Relaxed structures: I4/mmm In(101) on Cmcm TaB(001)

6 cells of In(101) on 4 of TaB(001), with [010] along [100]; the film is strained by +0.2% and −1.0% in the plane and +0.9% along its normal. The learned potential PET-MAD placed the film on the substrate, for up to three pairs of terminations. DFT then relaxed up to 6 Å on each side of the interface, with the rest of the substrate held and the rest of the film rigid, and the same atoms of each slab alone.

The interface (B32In30Ta32), relaxed in r2SCAN+rVV10:
94
Lattice="3.2729 0 0 0 17.327 0 0 0 38.4" pbc="T T F"
Ta 0 1.196 7.153
B 0.001 3.909 7.209
Ta 1.637 5.528 7.153
B 1.638 8.241 7.209
Ta 0 9.86 7.153
B 0.001 12.573 7.209
Ta 1.637 14.191 7.153
B 1.638 16.904 7.209
Ta 1.637 3.066 8.643
Ta 0.001 7.398 8.643
Ta 1.637 11.729 8.643
Ta 0.001 16.061 8.643
B 1.636 0.549 8.721
B 3.272 4.881 8.721
B 1.636 9.213 8.721
B 3.272 13.544 8.721
Ta 3.272 1.261 10.268
B 0 3.812 10.276
Ta 1.636 5.593 10.268
B 1.636 8.144 10.276
Ta 3.272 9.924 10.268
B 0 12.476 10.276
Ta 1.636 14.256 10.268
B 1.636 16.808 10.276
B 1.636 0.522 11.841
Ta 1.636 3.071 11.841
B 0 4.854 11.841
Ta 0 7.402 11.841
B 1.636 9.186 11.841
Ta 1.636 11.734 11.841
B 0 13.518 11.841
Ta 0 16.066 11.841
Ta 0 1.263 13.411
B 0 3.824 13.411
Ta 1.636 5.595 13.424
B 1.636 8.151 13.418
Ta 0 9.922 13.428
B 0 12.483 13.414
Ta 1.636 14.253 13.42
B 1.636 16.819 13.405
B 1.636 0.52 14.963
Ta 1.636 3.085 14.988
B 0 4.854 14.985
Ta 0 7.406 15.005
B 1.636 9.181 14.991
Ta 1.636 11.742 15
B 0 13.518 14.986
Ta 0 16.075 14.985
B 1.636 16.795 16.542
Ta 0 1.273 16.556
B 0 3.76 16.567
Ta 1.636 5.592 16.606
B 1.636 8.11 16.569
Ta 0 9.94 16.601
B 3.272 12.46 16.56
Ta 1.636 14.278 16.588
B 1.637 0.534 17.985
B 0 4.769 18.033
B 1.636 9.111 18.049
Ta 1.637 3.053 18.147
Ta 1.636 11.789 18.149
B 0 13.477 18.05
Ta 0 16.143 18.116
Ta 3.272 7.423 18.16
In 1.636 5.575 19.815
In 0 9.911 19.759
In 1.636 14.313 19.785
In 1.637 0.088 20.341
In 0.003 2.857 20.611
In 1.633 11.99 21.479
In 3.266 7.661 21.634
In 1.6 5.341 23.158
In 3.27 13.999 23.245
In 1.626 16.803 23.23
In 3.27 2.312 23.435
In 1.643 9.8 23.438
In 1.64 2.499 25.994
In 0.004 5.387 25.994
In 1.64 8.275 25.994
In 0.004 11.163 25.994
In 1.64 14.05 25.994
In 0.004 16.938 25.994
In 1.644 0.605 28.649
In 0.007 3.493 28.649
In 1.644 6.381 28.649
In 0.007 9.269 28.649
In 1.644 12.156 28.649
In 0.007 15.044 28.649
In 0.012 1.589 31.367
In 1.648 4.476 31.367
In 0.012 7.364 31.367
In 1.648 10.252 31.367
In 0.012 13.14 31.367
In 1.648 16.028 31.367

The strained slab of I4/mmm In(101) alone (In30), relaxed in r2SCAN+rVV10:
30
Lattice="3.2729 0 0 0 17.327 0 0 0 24" pbc="T T F"
In 0.037 3.395 6.649
In 1.669 6.284 6.64
In 0.068 9.17 6.647
In 1.685 12.056 6.643
In 0.019 14.943 6.645
In 1.673 0.506 6.652
In 1.667 10.159 9.349
In 0.018 1.497 9.357
In 1.654 4.391 9.353
In 0.015 7.275 9.352
In 0.018 13.042 9.352
In 1.627 15.932 9.354
In 1.649 2.489 11.987
In 0.012 5.377 11.987
In 1.649 8.265 11.987
In 0.012 11.153 11.987
In 1.649 14.041 11.987
In 0.012 16.929 11.987
In 1.652 0.596 14.642
In 0.016 3.483 14.642
In 1.652 6.371 14.642
In 0.016 9.259 14.642
In 1.652 12.147 14.642
In 0.016 15.035 14.642
In 0.02 1.579 17.36
In 1.657 4.467 17.36
In 0.02 7.354 17.36
In 1.657 10.242 17.36
In 0.02 13.13 17.36
In 1.657 16.018 17.36
